Relaxed surfaces of In4SbAs3 (P-43m)

Miller indices refer to the conventional cell with roughly a = 6.3 Å. A slab's termination, or an adsorbate's site, needn't be the most stable one. Unless it was free, the lattice is the bulk crystal's, which may come from another functional.

A (110) slab (9 As, 12 In and 3 Sb atoms), relaxed in r2SCAN+rVV10 with the first 8 atoms held:
24
Lattice="6.1948 0 0 0 8.7607 0 0 0 25.3628" pbc="T T F"
Sb 0 0 11.55
In 4.595 2.262 11.55
As 0 4.38 11.55
In 4.595 6.499 11.55
As 3.097 2.19 13.741
In 1.6 4.38 13.669
As 3.097 6.571 13.741
In 1.6 0 13.812
Sb 0.203 4.38 6.757
As 0.134 0 6.981
In 5.031 2.144 7.711
In 5.031 6.617 7.711
In 1.573 0 9.216
In 1.479 4.38 9.295
As 3.041 2.217 9.402
As 3.041 6.544 9.402
As 6.147 0 15.904
In 4.551 2.114 15.982
Sb 6.181 4.38 15.96
In 4.551 6.647 15.982
In 1.912 0 17.633
In 2.144 4.38 17.713
As 3.307 2.111 18.33
As 3.307 6.65 18.33

A (100) slab (18 As, 24 In and 6 Sb atoms), relaxed in r2SCAN+rVV10:
48
Lattice="6.1948 0 0 0 12.3895 0 0 0 32.9243" pbc="T T F"
Sb 5.466 11.788 6.999
As 3.56 9.9 7.213
In 1.506 10.937 8.669
In 2.468 3.651 8.836
In 4.779 1.224 9.021
In 4.373 8.286 9.086
As 3.054 6.195 10.037
As 0.026 3.164 10.116
As 2.908 0.031 10.422
As 0.174 9.341 10.376
In 4.604 4.688 11.639
In 1.699 7.713 11.782
In 4.571 10.805 11.773
In 1.501 1.753 11.854
As 3.121 3.215 13.344
Sb 0.014 6.176 13.346
Sb 6.144 0.046 13.383
As 3.126 9.277 13.387
In 1.596 10.814 14.929
In 4.548 1.662 14.958
In 1.611 4.629 15
In 4.645 7.8 14.967
As 3.068 0.039 16.445
As 6.174 3.125 16.465
As 3.127 6.234 16.479
As 0.021 9.32 16.459
In 4.584 10.824 17.924
In 1.55 1.606 17.957
In 4.599 4.62 17.996
In 1.647 7.856 17.966
As 3.069 3.082 19.537
Sb 0.05 6.24 19.542
As 3.074 9.409 19.58
Sb 6.181 12.371 19.578
In 4.496 1.518 21.142
In 4.694 7.948 21.07
In 1.624 4.61 21.152
In 1.591 10.883 21.286
As 6.021 3.146 22.549
As 3.287 6.225 22.502
As 6.169 9.359 22.808
As 3.14 0.001 22.888
In 1.822 2.091 23.838
In 1.416 7.419 23.904
In 3.727 9.846 24.089
In 4.689 4.742 24.256
As 2.635 3.705 25.711
Sb 0.729 5.593 25.926

A (210) slab (12 As, 16 In and 4 Sb atoms), relaxed in r2SCAN+rVV10 with the first 13 atoms held:
32
Lattice="6.1948 0 0 0 13.8519 0 0 0 26.0914" pbc="T T F"
In 1.6 7.596 10.701
Sb 0 2.77 11.326
As 3.097 9.696 11.326
In 1.6 11.797 11.95
In 4.595 4.916 12.041
As 3.097 0 12.711
As 0 6.926 12.711
In 4.595 8.936 13.381
In 1.6 2.055 13.472
As 3.097 4.156 14.096
Sb 0 11.082 14.096
In 1.6 6.256 14.72
In 4.595 13.228 14.811
As 2.541 10.576 7.524
Sb 0.68 8.717 8.202
As 3.234 1.288 8.374
In 1.875 12.883 8.545
In 4.654 10.216 9.175
In 2.195 3.342 9.656
As 3.32 5.689 9.881
As 6.004 12.399 10.07
In 4.56 0.642 10.56
As 3.148 8.299 15.534
As 0.073 1.347 15.616
In 4.919 3.595 15.88
In 1.672 10.4 16.219
As 2.926 12.731 16.92
In 2.421 1.822 16.996
In 5.153 7.725 17.085
Sb 0.383 5.374 17.237
In 4.821 11.333 17.749
As 0.292 9.609 18.433

A (211) slab (15 As, 20 In and 5 Sb atoms), relaxed in r2SCAN+rVV10 with the first 16 atoms held:
40
Lattice="8.7607 0 0 0 10.7297 0 0 0 25.7205" pbc="T T F"
In 2.262 6.23 10.922
In 6.499 6.23 10.922
As 2.19 3.577 10.964
As 6.571 3.577 10.964
Sb 0 7.153 12.228
As 4.38 7.153 12.228
In 0 9.924 12.228
In 4.38 9.806 12.311
As 2.19 0 13.493
As 6.571 0 13.493
In 2.118 2.653 13.451
In 6.642 2.653 13.451
As 0 3.577 14.757
Sb 4.38 3.577 14.757
In 0 6.23 14.84
In 4.38 6.347 14.757
Sb 0.976 3.341 6.989
As 3.662 3.476 7.158
In 6.831 9.912 7.484
In 0.009 5.804 7.825
In 4.268 5.884 7.826
As 6.539 7.1 8.39
As 2.123 7.305 8.462
In 2.115 9.895 9.129
Sb 4.706 10.651 9.59
As 8.525 0.031 9.709
In 0.049 2.697 9.684
In 4.333 2.724 9.688
As 2.192 7.371 15.925
As 6.569 7.37 15.927
In 2.232 10.211 16.124
In 6.537 10.215 16.115
In 8.755 2.625 17.296
In 4.39 2.481 17.415
In 2.289 5.499 17.607
In 6.472 5.496 17.606
As 4.387 10.588 17.555
Sb 0.001 10.587 17.761
As 2.182 3.353 18.8
As 6.583 3.359 18.817
